Relaxed point defects in Mg2CdSeS2 (Cmc21)

Each is one defect in a periodic cell, named by the atoms that it adds and removes. Nearby atoms may have rearranged, and its site needn't be the most stable one. Unless it was free, the lattice is the bulk crystal's, which may come from another functional.

One interstitial Cl atom (Cd8ClMg16S16Se8, charge +1), loosely relaxed in r2SCAN+rVV10:
49
Lattice="0 -7.112 6.6439 0 -7.112 -6.6439 12.3793 0 0" pbc="T T T"
Se 0.001 -9.528 -4.093
S 2.075 -6.059 -4.142
S 10.308 -6.058 -4.142
Se 6.192 -5.953 -4.074
S 3.972 -9.512 -4.042
S 8.408 -9.509 -4.044
Cd 0.003 -4.814 -3.358
Cd 6.189 -8.508 -3.345
Mg 2.036 -8.292 -3.253
Mg 10.346 -8.292 -3.253
Mg 3.985 -4.883 -3.282
Mg 8.398 -4.883 -3.28
S 8.418 -11.852 -0.799
S 3.963 -11.847 -0.795
S 2.072 -8.254 -0.831
S 10.309 -8.254 -0.831
S 4.033 -4.769 -0.843
S 8.345 -4.769 -0.841
S 2.213 -1.208 -0.794
S 10.167 -1.209 -0.797
Se 0.001 -12.002 -0.737
Se 0 -4.846 -0.714
Se 6.193 -8.522 -0.563
Cd 6.188 -5.932 -0.22
Cl 6.189 -1.699 -0.223
Cd 6.191 -12.809 -0.079
Cd 0 -2.294 -0.097
Mg 3.872 -9.587 -0.015
Mg 8.511 -9.592 -0.017
Cd 0.002 -9.469 0.026
Mg 2.113 -13.164 0.081
Mg 10.269 -13.165 0.08
Mg 2.123 -6.005 0.058
Mg 10.257 -6.005 0.058
Mg 3.966 -2.565 0.175
Mg 8.413 -2.564 0.174
S 3.851 -9.778 2.406
S 8.536 -9.778 2.406
Cd 6.194 -9.043 2.423
Se 6.192 -5.312 2.422
S 2.173 -6.052 2.492
S 10.209 -6.053 2.492
Se 0.006 -9.379 2.663
Cd 0.001 -4.948 3.256
Mg 2.2 -8.294 3.418
Mg 10.19 -8.297 3.415
Mg 3.915 -4.687 3.434
Mg 8.469 -4.683 3.43
Se 6.169 -7.019 4.041

One interstitial Cl atom (Cd8ClMg16S16Se8, charge +3), loosely relaxed in r2SCAN+rVV10:
49
Lattice="0 -7.112 6.6439 0 -7.112 -6.6439 12.3793 0 0" pbc="T T T"
S 4.144 -9.427 -4.309
S 2.152 -6.016 -4.227
S 8.358 -9.617 -4.112
Se 0.049 -9.496 -4.117
S 10.215 -6.081 -4.144
Se 6.207 -5.956 -3.744
Mg 2.156 -8.296 -3.397
Cd 12.36 -4.911 -3.449
Mg 10.309 -8.346 -3.299
Cd 6.257 -8.605 -3.222
Mg 3.948 -4.782 -3.225
Mg 8.468 -4.783 -3.123
S 3.58 -11.677 -1.218
S 2.203 -8.378 -0.962
S 10.324 -8.301 -0.876
S 2.21 -1.214 -0.857
Se 12.322 -11.968 -0.83
S 8.558 -11.828 -0.766
Se 12.373 -4.9 -0.817
S 4.022 -4.806 -0.756
Cl 6.345 -1.766 -0.83
S 10.234 -1.241 -0.796
S 8.37 -4.841 -0.692
Cd 6.189 -5.99 -0.575
Se 6.29 -8.585 -0.523
Cd 0.056 -9.447 -0.08
Mg 2.055 -6.132 -0.079
Mg 4.116 -2.478 -0.076
Cd 0.04 -2.389 -0.105
Mg 1.921 -13.201 0.02
Mg 10.363 -13.224 0.094
Mg 8.605 -9.583 0.141
Mg 4.009 -9.532 0.075
Mg 10.321 -6.09 0.071
Mg 8.459 -2.579 0.114
Cd 6.744 -12.847 0.453
S 2.044 -6.143 2.34
S 4.023 -9.642 2.502
S 10.182 -6.093 2.49
S 8.453 -9.654 2.569
Se 0.018 -9.484 2.554
Cd 6.251 -8.607 2.713
Mg 3.718 -4.58 2.873
Se 6.088 -5.903 3.066
Cd 12.338 -4.924 3.17
Mg 2.118 -8.336 3.358
Mg 10.32 -8.316 3.428
Mg 8.49 -4.723 3.464
Se 4.966 -6.273 5.153

One interstitial Cl atom (Cd8ClMg16S16Se8, atomic moments summing to 0.7 μB), relaxed in r2SCAN+rVV10:
49
Lattice="0 -7.112 6.6439 0 -7.112 -6.6439 12.3793 0 0" pbc="T T T"
Cl 3.129 -6.583 -5.102
S 4.063 -9.583 -4.18
S 8.38 -9.539 -4.211
S 10.149 -6.003 -4.248
Se 0.09 -9.325 -4.108
Se 6.213 -5.824 -4.055
Cd 6.209 -8.401 -3.485
Cd 11.952 -4.547 -3.357
Mg 10.266 -8.266 -3.347
Mg 2.226 -8.176 -3.262
Mg 8.322 -4.693 -3.321
Mg 3.96 -4.795 -3.229
S 1.672 -5.732 -2.803
S 2.191 -1.317 -1.158
S 4.198 -11.838 -1.113
S 8.376 -11.81 -0.874
S 10.277 -8.271 -0.911
S 8.426 -4.697 -0.893
S 10.239 -1.138 -0.883
Se 0.065 -12.015 -0.836
S 2.262 -8.404 -0.794
Se 6.261 -8.425 -0.82
S 4.223 -4.675 -0.771
Se 6.231 -1.291 -0.772
Mg 2.284 -13.192 -0.601
Se 12.34 -4.756 -0.597
Cd 0.047 -9.449 -0.214
Mg 2.249 -6.012 -0.187
Cd 6.229 -12.973 -0.075
Mg 4.167 -9.665 -0.056
Cd 6.317 -5.893 -0.117
Cd 0.056 -2.142 -0.11
Mg 10.255 -13.084 -0.046
Mg 8.393 -9.542 -0.01
Mg 10.217 -6.034 0.03
Mg 4.066 -2.379 0.028
Mg 8.371 -2.439 0.001
S 2.204 -6.024 2.335
S 4.092 -9.699 2.375
S 8.378 -9.541 2.435
Se 12.291 -9.271 2.434
Se 6.314 -5.96 2.519
S 10.257 -5.917 2.458
Mg 2.199 -8.356 3.061
Cd 0.089 -4.814 3.104
Mg 4.156 -4.776 3.109
Cd 6.179 -8.504 3.221
Mg 10.177 -8.174 3.326
Mg 8.355 -4.68 3.335

One interstitial Cl atom (Cd8ClMg16S16Se8, charge +2, atomic moments summing to 0.7 μB), loosely relaxed in r2SCAN+rVV10:
49
Lattice="0 -7.112 6.6439 0 -7.112 -6.6439 12.3793 0 0" pbc="T T T"
S 2.194 -5.87 -4.274
Se 0.001 -9.293 -4.16
S 10.311 -5.904 -4.214
S 4.056 -9.42 -4.132
S 8.38 -9.385 -4.079
Se 6.276 -5.658 -3.948
Cd 6.21 -8.265 -3.482
Mg 2.103 -8.132 -3.398
Cd 0.054 -4.76 -3.434
Mg 10.306 -8.129 -3.282
Mg 8.539 -4.614 -3.264
Mg 4.032 -4.724 -3.241
S 4.143 -11.858 -1.002
S 2.1 -8.108 -0.973
S 10.243 -8.132 -0.859
S 2.192 -1.074 -0.915
S 10.243 -1.03 -0.859
Se 0.049 -11.844 -0.797
S 8.366 -11.73 -0.845
Se 0.041 -4.735 -0.792
S 4.066 -4.587 -0.817
S 8.445 -4.552 -0.823
Se 6.197 -8.332 -0.711
Cd 6.279 -5.706 -0.528
Se 6.251 -1.169 -0.502
Mg 3.906 -9.551 -0.4
Cd 0.017 -2.188 -0.156
Mg 2.185 -13.012 -0.075
Cd 0.003 -9.3 -0.139
Mg 10.296 -12.986 0.002
Cd 6.257 -12.781 0.031
Mg 8.421 -9.452 -0.004
Mg 2.15 -5.892 0.009
Mg 10.309 -5.887 0.04
Mg 4.019 -2.313 0.067
Mg 8.461 -2.314 0.145
Se 4.743 -7.94 2.005
S 3.493 -9.75 2.113
S 8.516 -9.486 2.442
S 2.127 -5.847 2.447
Cl 6.312 -5.369 2.449
Se 12.313 -9.333 2.507
S 10.206 -5.866 2.471
Cd 12.352 -4.687 3.212
Mg 4.081 -4.627 3.226
Mg 1.948 -8.107 3.33
Mg 10.3 -8.114 3.368
Mg 8.429 -4.526 3.384
Cd 6.658 -8.523 3.671

One interstitial N atom (Cd8Mg16NS16Se8, charge -3), relaxed in r2SCAN+rVV10:
49
Lattice="0 -7.112 6.6439 0 -7.112 -6.6439 12.3793 0 0" pbc="T T T"
S 8.417 -9.614 -4.089
S 10.235 -6.025 -4.097
Se 12.355 -9.443 -4.023
S 2.087 -6.365 -3.952
Mg 4.084 -4.846 -3.872
Se 6.435 -6.028 -3.681
Cd 6.176 -8.607 -3.362
Cd 0.112 -4.987 -3.443
Mg 10.251 -8.278 -3.197
Mg 2.325 -8.801 -3.054
Mg 8.462 -4.692 -3.134
S 2.913 -11.141 -1.959
S 4.03 -4.667 -1.098
S 8.235 -11.874 -0.796
Se 12.288 -4.715 -0.777
S 10.25 -1.172 -0.777
Se 6.354 -1.122 -0.806
Se 6.06 -8.615 -0.693
S 2.154 -8.269 -0.664
S 10.203 -8.245 -0.743
S 8.402 -4.704 -0.697
Se 12.308 -12.031 -0.468
Cd 6.125 -5.954 -0.438
Mg 4.117 -2.318 -0.432
Mg 2.101 -5.922 -0.318
Cd 0.024 -9.429 -0.022
Cd 0.138 -2.166 -0.023
Mg 10.115 -13.124 0.102
Mg 2.51 -12.864 0.123
Mg 3.935 -10.061 0.098
Mg 8.299 -9.589 0.053
Mg 8.351 -2.417 0.111
Cd 5.945 -12.822 0.173
Mg 10.291 -5.967 0.214
N 4.147 -11.935 0.758
S 4.167 -2.319 2.007
S 2.047 -6.062 2.102
Se 6.241 -5.806 2.353
S 8.386 -9.559 2.514
S 10.365 -5.977 2.644
Se 0.006 -9.478 2.652
S 4.06 -9.417 2.656
Mg 3.973 -4.663 2.705
Cd 6.218 -8.304 3.186
Mg 2.137 -8.169 3.263
Mg 10.27 -8.268 3.412
Mg 8.37 -4.799 3.388
Cd 0.436 -4.761 3.572
S 2.161 -8.038 5.709

One interstitial N atom (Cd8Mg16NS16Se8, charge -1), relaxed in r2SCAN+rVV10:
49
Lattice="0 -7.112 6.6439 0 -7.112 -6.6439 12.3793 0 0" pbc="T T T"
Mg 2.269 -8.193 -4.245
S 10.237 -5.979 -4.176
S 8.391 -9.515 -4.149
Se 0.014 -9.443 -4.098
S 4.258 -9.61 -4.017
S 2.144 -5.751 -4.039
Se 6.188 -5.807 -4.039
Cd 12.331 -4.745 -3.374
Cd 6.288 -8.343 -3.297
Mg 10.297 -8.252 -3.29
Mg 8.361 -4.715 -3.276
Mg 4.066 -4.587 -3.233
S 2.195 -8.23 -1.063
S 1.641 -1.226 -1.033
S 10.078 -1.106 -0.858
S 4.072 -11.826 -0.83
S 8.364 -11.809 -0.823
S 10.241 -8.3 -0.849
S 8.345 -4.701 -0.825
S 4.036 -4.567 -0.796
Se 6.192 -1.271 -0.805
Se 0.099 -11.956 -0.702
Se 6.23 -8.341 -0.661
Se 12.312 -4.966 -0.737
Cd 0.132 -9.351 -0.177
Cd 6.202 -12.969 -0.064
Mg 3.996 -9.496 -0.091
Mg 2.183 -6.021 -0.089
Cd 6.148 -5.765 -0.058
Cd 12.077 -2.459 -0.068
Mg 10.291 -13.064 0.018
Mg 8.367 -9.545 0.046
Mg 10.182 -6.049 0.066
Mg 8.274 -2.422 0.053
Mg 2.28 -13.164 0.166
Mg 4.085 -2.301 0.193
N 2.665 -0.914 0.346
S 4.089 -9.488 2.391
S 2.214 -5.977 2.387
S 8.388 -9.559 2.484
Se 12.367 -9.333 2.513
S 10.256 -5.953 2.508
Se 6.255 -5.836 2.597
Cd 6.236 -8.395 3.183
Mg 2.187 -8.256 3.253
Cd 0.094 -4.881 3.289
Mg 10.235 -8.231 3.359
Mg 4.073 -4.756 3.386
Mg 8.381 -4.672 3.383

One interstitial N atom (Cd8Mg16NS16Se8, charge +1), loosely relaxed in r2SCAN+rVV10:
49
Lattice="0 -7.112 6.6439 0 -7.112 -6.6439 12.3793 0 0" pbc="T T T"
S 8.355 -9.544 -4.169
S 4.005 -9.418 -4.174
Se 0.07 -9.249 -4.055
S 10.258 -5.958 -4.147
Se 6.077 -5.817 -4.005
N 2.271 -5.92 -3.907
Cd 6.222 -8.378 -3.401
Mg 10.21 -8.243 -3.292
Mg 2.21 -7.971 -3.342
Mg 8.295 -4.707 -3.308
Cd 12.299 -4.764 -3.223
Mg 3.868 -4.722 -3.14
S 2.135 -1.426 -1.011
S 4.099 -11.841 -0.928
S 10.193 -8.269 -0.855
S 2.181 -8.206 -0.855
S 8.358 -4.715 -0.865
Se 12.353 -11.921 -0.778
S 8.341 -11.847 -0.815
S 10.232 -1.162 -0.84
Se 6.18 -8.456 -0.75
S 4.047 -4.758 -0.714
Se 6.201 -1.298 -0.744
Se 0.038 -4.905 -0.622
Cd 0.01 -9.33 -0.186
Cd 6.247 -5.912 -0.102
Mg 10.219 -13.119 0.05
Cd 6.211 -12.998 -0.006
Mg 4.011 -9.586 0.01
Mg 10.191 -6.013 0.045
Mg 8.34 -2.451 0.03
Mg 4.078 -2.442 0.041
Cd 12.339 -2.305 -0.05
Mg 8.331 -9.568 0.051
Mg 2.198 -6.019 0.206
S 2.165 -12.425 1.252
S 4.094 -9.626 2.446
S 8.344 -9.535 2.49
Se 12.33 -9.438 2.481
S 10.227 -5.968 2.493
Se 6.21 -5.86 2.558
S 2.142 -6.009 2.727
Cd 12.304 -4.698 3.142
Mg 2.154 -8.457 3.21
Cd 6.187 -8.411 3.25
Mg 4.126 -4.597 3.25
Mg 10.218 -8.257 3.361
Mg 8.328 -4.699 3.383
Mg 2.13 -6.172 5.528

One interstitial N atom (Cd8Mg16NS16Se8, charge +3), loosely relaxed in r2SCAN+rVV10:
49
Lattice="0 -7.112 6.6439 0 -7.112 -6.6439 12.3793 0 0" pbc="T T T"
S 8.36 -9.628 -4.209
S 3.976 -9.389 -4.224
Se 6.047 -5.937 -4.155
S 10.052 -6.07 -4.095
N 2.215 -5.81 -4.148
Se 0.046 -9.218 -3.94
Cd 6.239 -8.467 -3.453
Mg 2.208 -7.933 -3.396
Mg 8.123 -4.756 -3.311
Mg 10.12 -8.336 -3.205
Mg 4.065 -4.729 -3.229
Cd 11.6 -4.674 -2.832
S 4.105 -11.774 -0.937
S 2.201 -8.189 -0.905
S 8.421 -4.752 -0.89
S 2.181 -1.287 -0.922
S 8.407 -11.87 -0.839
Se 6.273 -8.418 -0.808
S 10.243 -8.323 -0.775
S 4.06 -4.739 -0.816
Se 6.246 -1.326 -0.823
S 10.286 -1.206 -0.849
Se 0.031 -4.847 -0.412
Cd 0.061 -9.343 -0.26
Cd 6.222 -13.015 -0.163
Se 0.213 -12.118 -0.226
Mg 4.117 -9.491 -0.08
Cd 6.261 -5.881 -0.138
Mg 8.363 -2.49 -0.003
Mg 4.129 -2.428 -0.002
Cd 0.032 -2.178 0.048
Mg 10.14 -13.221 0.123
Mg 8.341 -9.619 0.063
Mg 10.16 -6.076 0.154
Mg 2.271 -6.018 0.153
S 1.791 -11.802 1.586
S 4.079 -9.63 2.377
Se 0.051 -9.634 2.505
S 8.362 -9.598 2.492
Se 6.198 -5.866 2.514
S 10.286 -6.029 2.596
S 2.168 -6.019 2.712
Cd 12.369 -4.681 2.689
Cd 6.21 -8.409 3.184
Mg 4.181 -4.532 3.246
Mg 2.194 -8.487 3.3
Mg 10.207 -8.32 3.371
Mg 8.328 -4.753 3.372
Mg 2.251 -6.076 5.282

One interstitial N atom (Cd8Mg16NS16Se8, charge -2, atomic moments summing to 0.7 μB), relaxed in r2SCAN+rVV10:
49
Lattice="0 -7.112 6.6439 0 -7.112 -6.6439 12.3793 0 0" pbc="T T T"
S 8.413 -9.59 -4.114
S 10.229 -6.027 -4.1
Se 0.031 -9.462 -3.998
S 2.078 -6.29 -4.04
Se 6.342 -5.959 -3.854
Mg 4.025 -4.782 -3.889
Cd 6.195 -8.532 -3.374
Cd 0.078 -4.945 -3.416
Mg 10.278 -8.29 -3.22
Mg 8.411 -4.711 -3.183
Mg 2.313 -8.648 -3.081
S 3.056 -11.256 -1.709
S 4.03 -4.676 -1.102
S 2.171 -0.987 -0.894
S 8.258 -11.855 -0.824
S 10.241 -8.267 -0.773
Se 12.309 -4.737 -0.758
Se 6.303 -1.179 -0.783
S 10.248 -1.179 -0.79
Se 6.121 -8.542 -0.714
S 2.191 -8.233 -0.689
S 8.359 -4.727 -0.745
Se 12.298 -12.04 -0.541
Cd 6.091 -5.91 -0.296
Mg 4.089 -2.377 -0.3
Mg 2.128 -5.902 -0.204
Cd 0.067 -9.448 -0.066
Mg 8.333 -9.571 0.04
Cd 0.112 -2.189 -0.012
Mg 10.121 -13.128 0.098
Mg 2.454 -12.92 0.119
Cd 6.03 -12.86 0.062
Mg 4.01 -9.913 0.133
Mg 10.267 -5.986 0.136
Mg 8.352 -2.437 0.083
N 4.188 -11.923 0.592
S 4.147 -2.372 2.135
S 2.073 -6.022 2.215
Se 6.237 -5.839 2.433
S 8.39 -9.57 2.5
Se 0.024 -9.467 2.619
S 4.056 -9.416 2.602
S 10.318 -6.002 2.582
Mg 4.013 -4.694 2.894
Cd 6.241 -8.361 3.219
Mg 2.135 -8.178 3.31
Mg 10.277 -8.294 3.4
Mg 8.37 -4.765 3.371
Cd 0.191 -4.862 3.469

One interstitial N atom (Cd8Mg16NS16Se8, atomic moments summing to 0.6 μB), loosely relaxed in r2SCAN+rVV10:
49
Lattice="0 -7.112 6.6439 0 -7.112 -6.6439 12.3793 0 0" pbc="T T T"
S 8.373 -9.508 -4.169
S 10.237 -5.987 -4.175
Se 12.361 -9.454 -4.066
Mg 2.217 -8.218 -4.096
Se 6.2 -5.805 -4.052
S 4.225 -9.581 -4.038
S 2.18 -5.788 -4.032
Cd 12.333 -4.782 -3.395
Cd 6.289 -8.331 -3.304
Mg 10.258 -8.25 -3.269
Mg 8.367 -4.704 -3.277
Mg 4.104 -4.589 -3.226
S 2.189 -8.236 -1.079
S 1.613 -1.325 -0.948
S 10.07 -1.102 -0.878
S 4.121 -11.812 -0.847
S 8.414 -11.786 -0.848
S 10.274 -8.316 -0.834
Se 12.333 -4.965 -0.757
S 8.358 -4.69 -0.831
S 4.02 -4.533 -0.791
Se 6.177 -1.215 -0.825
Se 0.146 -12.035 -0.703
Se 6.233 -8.326 -0.674
Cd 0.146 -9.396 -0.177
Cd 6.277 -12.916 -0.066
Mg 4.012 -9.479 -0.096
Mg 2.191 -6.024 -0.078
Cd 6.154 -5.747 -0.083
Mg 10.295 -13.072 0.027
Mg 8.371 -9.532 0.039
Cd 11.923 -2.532 0.014
Mg 8.246 -2.409 0.035
Mg 10.191 -6.055 0.051
Mg 2.36 -13.059 0.213
Mg 4.154 -2.281 0.209
N 2.553 -0.943 0.343
S 4.077 -9.491 2.392
S 2.207 -5.967 2.405
S 8.372 -9.555 2.473
Se -0.001 -9.357 2.53
S 10.259 -5.962 2.492
Se 6.251 -5.818 2.57
Cd 6.232 -8.371 3.149
Mg 2.182 -8.244 3.194
Mg 10.222 -8.24 3.332
Cd 0.066 -4.896 3.286
Mg 4.086 -4.745 3.365
Mg 8.385 -4.668 3.357

One interstitial N atom (Cd8Mg16NS16Se8, charge +2, atomic moments summing to 0.6 μB), loosely relaxed in r2SCAN+rVV10:
49
Lattice="0 -7.112 6.6439 0 -7.112 -6.6439 12.3793 0 0" pbc="T T T"
S 4.041 -9.46 -4.26
S 8.366 -9.568 -4.185
Se 6.143 -5.919 -4.154
N 2.367 -6.104 -4.092
S 10.119 -6.007 -4.05
Se 0.058 -9.25 -3.993
Cd 6.232 -8.44 -3.431
Mg 2.259 -8.081 -3.37
Mg 4.044 -4.854 -3.311
Mg 8.19 -4.709 -3.285
Mg 10.177 -8.296 -3.22
Cd 11.785 -4.486 -3.033
S 4.174 -11.792 -0.989
S 2.179 -8.246 -0.879
S 4.046 -4.768 -0.869
S 8.378 -4.729 -0.865
S 2.186 -1.276 -0.936
S 8.423 -11.843 -0.835
Se 6.223 -8.435 -0.789
S 10.255 -8.329 -0.798
Se 6.232 -1.328 -0.826
S 10.23 -1.151 -0.803
Se 0.027 -4.836 -0.519
Cd 6.253 -13.019 -0.162
Se 0.227 -12.135 -0.203
Cd 0.048 -9.388 -0.108
Cd 6.235 -5.891 -0.146
Mg 4.072 -9.56 -0.042
Mg 4.115 -2.459 -0.044
Mg 8.343 -2.47 0.026
Cd 0.008 -2.173 -0.017
Mg 8.339 -9.583 0.057
Mg 10.173 -6.057 0.072
Mg 2.242 -6.035 0.108
Mg 10.18 -13.16 0.164
S 1.582 -12.06 1.904
S 4.039 -9.686 2.404
S 8.335 -9.558 2.49
Se 6.245 -5.905 2.503
S 10.231 -5.932 2.522
Se 12.254 -9.254 2.569
Cd 0.003 -4.714 2.637
S 2.199 -6.01 2.689
Cd 6.148 -8.456 3.178
Mg 4.232 -4.585 3.223
Mg 2.163 -8.48 3.28
Mg 10.101 -8.178 3.414
Mg 8.319 -4.691 3.375
Mg 2.272 -6.046 5.319

One interstitial B atom (BCd8Mg16S16Se8, charge +3), loosely relaxed in r2SCAN+rVV10:
49
Lattice="0 -7.112 6.6439 0 -7.112 -6.6439 12.3793 0 0" pbc="T T T"
S 4.18 -8.95 -4.265
B 4.171 -7.106 -4.311
S 2.601 -6.183 -4.273
S 10.072 -6.066 -4.267
Se 0.001 -9.484 -4.19
Se 5.886 -6.089 -4.243
Cd 11.878 -4.628 -3.352
Mg 10.298 -8.313 -3.339
Mg 8.354 -4.683 -3.318
Cd 6.631 -8.564 -3.171
Mg 1.952 -8.375 -3.194
Mg 4.076 -4.453 -3.178
S 8.355 -11.789 -0.889
S 4.035 -11.743 -0.924
S 10.211 -8.262 -0.925
S 8.327 -4.735 -0.937
Se 6.24 -1.283 -0.852
S 10.25 -1.171 -0.944
S 2.133 -1.131 -0.932
S 2.132 -8.249 -0.838
Se 12.377 -4.875 -0.842
S 4.045 -4.651 -0.793
Se 12.358 -11.954 -0.718
Se 6.208 -8.362 -0.675
Cd 6.205 -12.951 -0.455
Mg 2.151 -13.077 -0.186
Cd 12.33 -9.39 -0.153
Mg 4.06 -2.32 -0.164
Cd 12.374 -2.311 -0.199
Mg 10.205 -13.144 -0.07
Cd 6.207 -5.794 -0.092
Mg 8.383 -2.443 -0.102
Mg 4.026 -9.493 0
Mg 8.382 -9.537 0.015
Mg 2.14 -5.968 -0.02
Mg 10.219 -6.006 -0.029
S 8.492 -2.51 2.338
S 8.313 -9.583 2.437
S 4.054 -9.441 2.427
S 10.232 -6.022 2.4
S 2.098 -5.939 2.413
Se 0.01 -9.376 2.486
Se 6.218 -5.747 2.545
Cd 6.229 -8.323 3.143
Mg 10.212 -8.27 3.276
Mg 2.13 -8.22 3.28
Cd 12.312 -4.891 3.275
Mg 8.43 -4.727 3.32
Mg 4.02 -4.934 3.353

One interstitial B atom (BCd8Mg16S16Se8, charge +1), loosely relaxed in r2SCAN+rVV10:
49
Lattice="0 -7.112 6.6439 0 -7.112 -6.6439 12.3793 0 0" pbc="T T T"
B 3.772 -7.245 -5.104
S 4.024 -9.003 -4.368
S 2.417 -6.185 -4.284
S 8.347 -9.595 -4.187
S 10.221 -6.051 -4.232
Se 12.359 -9.462 -4.126
Se 6.292 -5.733 -3.976
Cd 12.133 -4.743 -3.36
Cd 6.418 -8.259 -3.329
Mg 10.222 -8.308 -3.316
Mg 8.456 -4.63 -3.315
Mg 4.157 -4.621 -3.236
Mg 1.972 -8.343 -3.137
S 3.968 -11.642 -1.056
Se 6.327 -1.386 -0.954
S 2.096 -1.167 -0.98
S 10.188 -8.323 -0.887
S 8.442 -4.722 -0.889
S 10.249 -1.176 -0.879
S 8.097 -11.962 -0.796
S 2.096 -8.25 -0.772
Se 12.363 -4.89 -0.785
S 4.01 -4.661 -0.825
Se 12.335 -12.024 -0.696
Se 6.199 -8.364 -0.737
Mg 2.23 -13.091 -0.199
Cd 6.243 -5.776 -0.23
Mg 4.104 -2.297 -0.232
Cd 12.309 -9.467 -0.128
Cd 12.37 -2.315 -0.148
Mg 10.081 -13.111 -0.049
Mg 8.314 -9.68 -0.047
Mg 4.044 -9.482 -0.001
Mg 10.219 -6.071 0.047
Mg 2.139 -5.955 0.006
Mg 8.402 -2.474 0.011
Cd 5.547 -13.333 0.127
S 4.057 -9.527 2.43
S 8.41 -9.52 2.387
S 2.108 -5.94 2.434
Se 6.183 -5.782 2.423
Se 0.013 -9.409 2.519
S 10.195 -5.976 2.485
Cd 6.257 -8.35 3.058
Mg 2.158 -8.25 3.235
Mg 4.048 -4.788 3.23
Mg 10.236 -8.247 3.332
Cd 12.321 -4.878 3.304
Mg 8.292 -4.741 3.447

One interstitial B atom (BCd8Mg16S16Se8, charge -1), loosely relaxed in r2SCAN+rVV10:
49
Lattice="0 -7.112 6.6439 0 -7.112 -6.6439 12.3793 0 0" pbc="T T T"
S 10.212 -6.036 -4.27
S 3.728 -9.611 -4.183
Se 6.101 -6.012 -4.16
Se 12.354 -9.403 -4.076
S 2.108 -5.972 -4.141
Mg 8.228 -4.833 -3.49
Cd 12.317 -4.879 -3.385
Cd 6.071 -8.683 -3.256
Mg 10.23 -8.253 -3.298
Mg 4.077 -4.766 -3.276
Mg 2.06 -8.229 -3.238
S 8.391 -4.833 -1.101
S 10.272 -1.11 -0.993
S 8.332 -11.754 -0.871
S 10.171 -8.288 -0.879
S 2.112 -1.095 -0.869
Se 12.359 -11.952 -0.802
S 3.976 -11.774 -0.82
S 2.103 -8.237 -0.809
S 4.061 -4.625 -0.833
Se 6.214 -1.273 -0.791
Se 6.095 -8.143 -0.68
Se 0.015 -4.857 -0.729
Mg 8.431 -2.55 -0.377
Cd 6.153 -12.928 -0.154
Mg 10.205 -13.085 -0.06
Cd 12.335 -9.408 -0.126
Cd 12.364 -2.285 -0.088
Mg 4.081 -9.472 -0.002
Mg 8.146 -9.441 -0.049
Mg 2.227 -5.955 0.039
Mg 10.197 -5.986 -0.027
Mg 2.118 -13.064 0.058
Mg 3.987 -2.352 0.057
Cd 6.29 -4.521 0.48
B 7.133 -2.847 1.899
S 8.989 -2.811 2.026
S 8.292 -9.615 2.407
S 10.229 -6.094 2.419
S 3.981 -9.616 2.456
Se 0 -9.465 2.528
S 2.118 -6.037 2.474
Se 6.118 -5.955 2.768
Cd 6.129 -8.518 3.193
Mg 10.214 -8.364 3.226
Cd 12.349 -4.866 3.174
Mg 2.136 -8.305 3.336
Mg 8.333 -4.883 3.363
Mg 3.958 -4.709 3.39

One interstitial B atom (BCd8Mg16S16Se8, charge -3), relaxed in r2SCAN+rVV10:
49
Lattice="0 -7.112 6.6439 0 -7.112 -6.6439 12.3793 0 0" pbc="T T T"
Cd 5.934 -8.425 -4.523
S 8.347 -9.484 -4.112
S 10.318 -5.989 -4.106
Se 12.258 -9.486 -3.977
S 2.26 -5.983 -4.019
Se 6.23 -5.781 -3.967
S 3.763 -9.747 -3.904
Mg 2.004 -8.256 -3.264
Cd 0.1 -4.844 -3.309
Mg 8.375 -4.685 -3.264
Mg 10.168 -8.242 -3.177
Mg 4.215 -4.45 -3.152
S 4.266 -12.177 -0.864
S 2.098 -8.338 -0.869
S 8.648 -4.578 -0.868
S 8.385 -11.951 -0.843
S 10.33 -1.07 -0.83
Se 6.218 -8.409 -0.705
S 10.271 -8.336 -0.741
S 3.875 -4.723 -0.734
Se 0.125 -11.931 -0.614
Se 0.065 -4.983 -0.626
S 1.957 -1.14 -0.613
Mg 4.107 -9.767 -0.434
B 6.138 -1.723 -0.271
Cd 6.427 -13.628 -0.107
Mg 8.294 -9.653 -0.033
Cd 12.279 -2.442 0.016
Mg 8.379 -2.234 -0.016
Mg 10.322 -13.058 0.091
Mg 10.24 -6.05 0.112
Mg 2.291 -13.089 0.195
Cd 0.059 -9.401 0.162
Mg 2.224 -6.165 0.164
Cd 6.264 -4.132 0.162
Mg 3.855 -2.426 0.203
S 3.602 -9.807 1.932
Cd 6.013 -8.432 1.996
Se 6.296 -5.724 2.34
S 8.454 -9.571 2.412
S 2.175 -6.18 2.604
S 10.285 -5.989 2.556
Se 0.101 -9.376 2.801
Mg 10.246 -8.295 3.372
Cd 0.095 -4.925 3.368
Mg 4.128 -4.948 3.384
Mg 8.359 -4.668 3.366
Mg 2.547 -8.413 3.624
Se 5.191 -8.889 4.528
